Relaxed structures: Mo(110) on LiCl(110) (rock salt structure)

The metal film is strained to fit the substrate, and the learned potential PET-MAD placed it. DFT then relaxed the substrate's upper half and the film's two nearest planes, with the rest of the film rigid.

The interface (15 Cl, 15 Li and 32 Mo atoms), relaxed in r2SCAN+rVV10:
62
Lattice="3.592 5.0798 0 -7.184 5.0798 0 0 0 27.3129" pbc="T T F"
Cl -0.008 2.537 5.5
Cl -3.6 7.617 5.5
Cl -0.008 7.617 5.5
Li -3.597 5.066 5.786
Li -0.005 5.066 5.786
Li -3.597 10.146 5.786
Li -1.813 2.533 7.188
Li 1.779 2.533 7.188
Li -1.813 7.612 7.188
Cl -5.394 5.078 7.337
Cl -1.802 5.078 7.337
Cl 1.789 5.078 7.337
Li 0 0 9.146
Cl -3.592 2.54 9.146
Cl 0 2.54 9.146
Li -3.592 5.08 9.146
Li 0 5.08 9.146
Cl -3.592 7.62 9.146
Li -1.803 2.548 10.903
Li 1.744 2.544 10.912
Cl -5.411 5.063 10.928
Cl -1.803 5.126 10.923
Cl 1.776 5.075 10.874
Li -1.783 7.638 10.913
Li -3.592 5.08 12.581
Li 0.036 5.081 12.619
Li 3.488 5.087 12.608
Cl -3.478 2.533 12.69
Cl -0.039 2.538 12.693
Cl -3.762 7.675 12.79
Mo 0.337 1.27 15.174
Mo -3.327 3.734 15.152
Mo -0.627 3.754 15.162
Mo 2.108 3.803 15.163
Mo -4.15 6.34 15.174
Mo -1.477 6.29 15.226
Mo 1.202 6.289 15.175
Mo -2.402 8.845 15.213
Mo -1.503 2.499 17.347
Mo 1.197 2.492 17.347
Mo -5.097 5.03 17.338
Mo -2.391 5.038 17.34
Mo 0.308 5.027 17.33
Mo 2.979 5.039 17.329
Mo -3.3 7.57 17.371
Mo -0.602 7.579 17.369
Mo 0.293 1.226 19.598
Mo -3.299 3.766 19.598
Mo -0.605 3.766 19.598
Mo 2.089 3.766 19.598
Mo -4.197 6.305 19.598
Mo -1.503 6.305 19.598
Mo 1.191 6.305 19.598
Mo -2.401 8.845 19.598
Mo -1.503 2.496 21.82
Mo 1.191 2.496 21.82
Mo -5.095 5.036 21.82
Mo -2.401 5.036 21.82
Mo 0.293 5.036 21.82
Mo 2.987 5.036 21.82
Mo -3.299 7.575 21.82
Mo -0.605 7.575 21.82

The substrate's slab alone (15 Cl and 15 Li atoms), relaxed in r2SCAN+rVV10:
30
Lattice="3.592 5.0798 0 -7.184 5.0798 0 0 0 27.3129" pbc="T T F"
Cl -0.008 2.537 5.5
Cl -3.6 7.617 5.5
Cl -0.008 7.617 5.5
Li -3.597 5.066 5.786
Li -0.005 5.066 5.786
Li -3.597 10.146 5.786
Li -1.813 2.533 7.188
Li 1.779 2.533 7.188
Li -1.813 7.612 7.188
Cl -5.394 5.078 7.337
Cl -1.802 5.078 7.337
Cl 1.789 5.078 7.337
Li 0 0 9.146
Cl -3.592 2.54 9.146
Cl 0 2.54 9.146
Li -3.592 5.08 9.146
Li 0 5.08 9.146
Cl -3.592 7.62 9.146
Cl -5.391 5.081 10.953
Cl -1.799 5.081 10.953
Cl 1.793 5.081 10.953
Li -1.815 2.536 11.1
Li 1.777 2.536 11.1
Li -1.815 7.616 11.1
Li -3.599 5.041 12.503
Li -0.007 5.041 12.503
Li -3.599 10.121 12.503
Cl -0.016 2.545 12.787
Cl -3.608 7.625 12.787
Cl -0.016 7.625 12.787

The strained film alone (32 Mo atoms), relaxed in r2SCAN+rVV10:
32
Lattice="3.592 5.0798 0 -7.184 5.0798 0 0 0 27.3129" pbc="T T F"
Mo -3.062 2.978 15.029
Mo -0.368 2.978 15.029
Mo -6.654 5.518 15.029
Mo -3.96 5.518 15.029
Mo -1.266 5.518 15.029
Mo 1.428 5.518 15.029
Mo -4.858 8.058 15.029
Mo -2.164 8.058 15.029
Mo -1.264 1.709 17.194
Mo -4.856 4.249 17.194
Mo -2.162 4.249 17.194
Mo 0.532 4.249 17.194
Mo -5.754 6.789 17.194
Mo -3.06 6.789 17.194
Mo -0.366 6.789 17.194
Mo -3.958 9.329 17.194
Mo -3.062 2.978 19.464
Mo -0.368 2.978 19.464
Mo -6.654 5.517 19.464
Mo -3.96 5.517 19.464
Mo -1.266 5.517 19.464
Mo 1.428 5.517 19.464
Mo -4.858 8.057 19.464
Mo -2.164 8.057 19.464
Mo -1.266 1.708 21.687
Mo -4.858 4.247 21.687
Mo -2.164 4.247 21.687
Mo 0.53 4.247 21.687
Mo -5.756 6.787 21.687
Mo -3.062 6.787 21.687
Mo -0.368 6.787 21.687
Mo -3.96 9.327 21.687
